Relaxed surfaces of LaCrO3 (Pnma)

Miller indices refer to the conventional cell with roughly a = 5.5 Å, b = 7.8 Å, c = 5.5 Å. A slab's termination, or an adsorbate's site, needn't be the most stable one. Unless it was free, the lattice is the bulk crystal's, which may come from another functional.

A (100) slab (8 Cr, 8 La and 24 O atoms), relaxed in r2SCAN:
40
Lattice="5.5109 0 0 0 7.764 0 0 0 26.3182" pbc="T T F"
O 4.521 0.088 8.088
O 4.521 3.794 8.088
La 5.383 5.823 8.93
O 2.458 1.941 8.956
Cr 2.911 0.053 9.095
La 5.483 1.941 9.142
Cr 2.911 3.829 9.095
O 2.969 5.823 9.107
O 1.183 4.094 10.186
O 1.183 7.552 10.186
O 3.871 0.245 10.688
O 3.871 3.637 10.688
La 2.649 5.823 11.618
O 0.297 1.941 11.742
Cr 5.495 0.01 11.772
Cr 5.495 3.872 11.772
O 5.152 5.823 11.768
La 2.703 1.941 11.971
O 1.535 4.122 12.966
O 1.535 7.524 12.966
O 4.29 0.24 13.352
O 4.291 3.642 13.352
La 5.458 5.823 14.347
Cr 2.74 3.892 14.546
Cr 2.74 7.754 14.546
O 2.396 1.941 14.551
O 3.053 5.823 14.576
La 5.405 1.941 14.7
O 1.116 4.127 15.63
O 1.115 7.519 15.63
O 3.938 0.212 16.132
O 3.939 3.67 16.132
O 0.214 1.941 17.211
Cr 0.156 3.935 17.223
La 2.728 5.823 17.176
Cr 0.156 7.711 17.223
La 2.627 1.941 17.388
O 5.214 5.823 17.362
O 1.765 3.97 18.23
O 1.766 7.676 18.23

A (001) slab (8 Cr, 8 La and 24 O atoms), relaxed in r2SCAN:
40
Lattice="5.4877 0 0 0 7.764 0 0 0 26.3659" pbc="T T F"
O 3.712 0.058 8.106
O 3.712 3.825 8.106
O 0.061 5.823 8.824
La 2.748 1.941 9.034
La 2.869 5.823 9.032
Cr 5.331 3.924 9.113
Cr 5.331 7.722 9.113
O 0.023 1.941 9.237
O 1.555 4.047 10.234
O 1.555 7.6 10.234
O 4.372 4.119 10.705
O 4.372 7.527 10.706
O 2.876 1.941 11.451
Cr 2.767 0.017 11.807
La 5.447 1.941 11.779
Cr 2.767 3.865 11.807
La 0.223 5.823 11.793
O 2.708 5.823 12.121
O 1.225 0.262 12.998
O 1.225 3.619 12.998
O 3.969 0.263 13.368
O 3.969 3.62 13.368
O 5.452 5.823 14.245
Cr 0.023 0.017 14.559
La 2.703 1.941 14.587
Cr 0.023 3.865 14.559
La 2.967 5.823 14.573
O 0.132 1.941 14.915
O 1.628 4.119 15.66
O 1.628 7.527 15.661
O 4.298 4.046 16.132
O 4.298 7.599 16.132
O 2.767 1.941 17.129
La 0.004 1.941 17.332
Cr 2.587 3.924 17.253
La 0.125 5.823 17.334
Cr 2.587 7.722 17.253
O 2.805 5.823 17.542
O 0.968 0.057 18.26
O 0.968 3.824 18.26

A (111) slab (12 Cr, 12 La and 36 O atoms), relaxed in r2SCAN with the first 23 atoms held:
60
Lattice="7.7772 0 0 -3.905 8.6833 0 0 0 26.613" pbc="T T F"
O 3.864 5.742 11.236
O 1.718 1.988 11.297
O -2.265 7.92 11.839
La -0.088 3.428 12.139
La 3.763 3.445 12.106
O 2.147 7.687 12.305
O 3.88 0.717 12.599
O 1.718 4.965 12.788
Cr 1.936 0.871 12.911
Cr 5.825 0.871 12.911
O -1.751 5.46 13.034
O -0.008 1.024 13.222
O 5.597 2.738 13.516
La 0.055 6.997 13.682
La 3.981 6.98 13.716
O 2.232 2.505 13.982
O -1.751 8.437 14.525
Cr -1.953 4.342 14.649
Cr 1.936 4.342 14.649
O 3.88 4.683 14.585
O -0.008 4.001 14.713
O 5.623 0.247 14.774
O 1.64 6.178 15.316
O 5.696 4.033 7.927
La -0.293 5.144 8.791
La 3.897 5.161 8.841
O 2.076 0.718 9.004
O -0.018 2.562 9.135
O -2.159 6.616 9.3
Cr 5.823 2.692 9.382
O 2.158 7.194 9.448
Cr 1.873 2.501 9.51
O 3.846 2.759 9.638
O 1.727 4.493 9.918
La 0.085 0.018 10.157
La 3.908 0.059 10.279
O -1.735 4.241 10.589
O 5.971 1.418 10.909
O -0.027 6.391 11.03
Cr 1.926 6.118 11.129
Cr -1.976 6.095 11.209
La -0.168 1.636 15.703
La 3.921 1.601 15.764
O -1.778 5.986 15.759
O 3.888 7.68 16.119
O 5.656 3.218 16.2
Cr -1.923 7.865 16.287
O 2.077 3.78 16.55
O -0.063 7.843 16.632
Cr 1.905 7.792 16.563
O 1.818 0.982 16.985
La 0.057 5.274 17.239
La 3.944 5.256 17.196
O 5.926 0.871 17.291
Cr 1.954 2.548 17.927
O 2.04 6.518 17.898
Cr 5.826 2.807 18.031
O 0.041 2.877 17.997
O 3.831 2.733 18.15
O -1.958 4.683 18.432
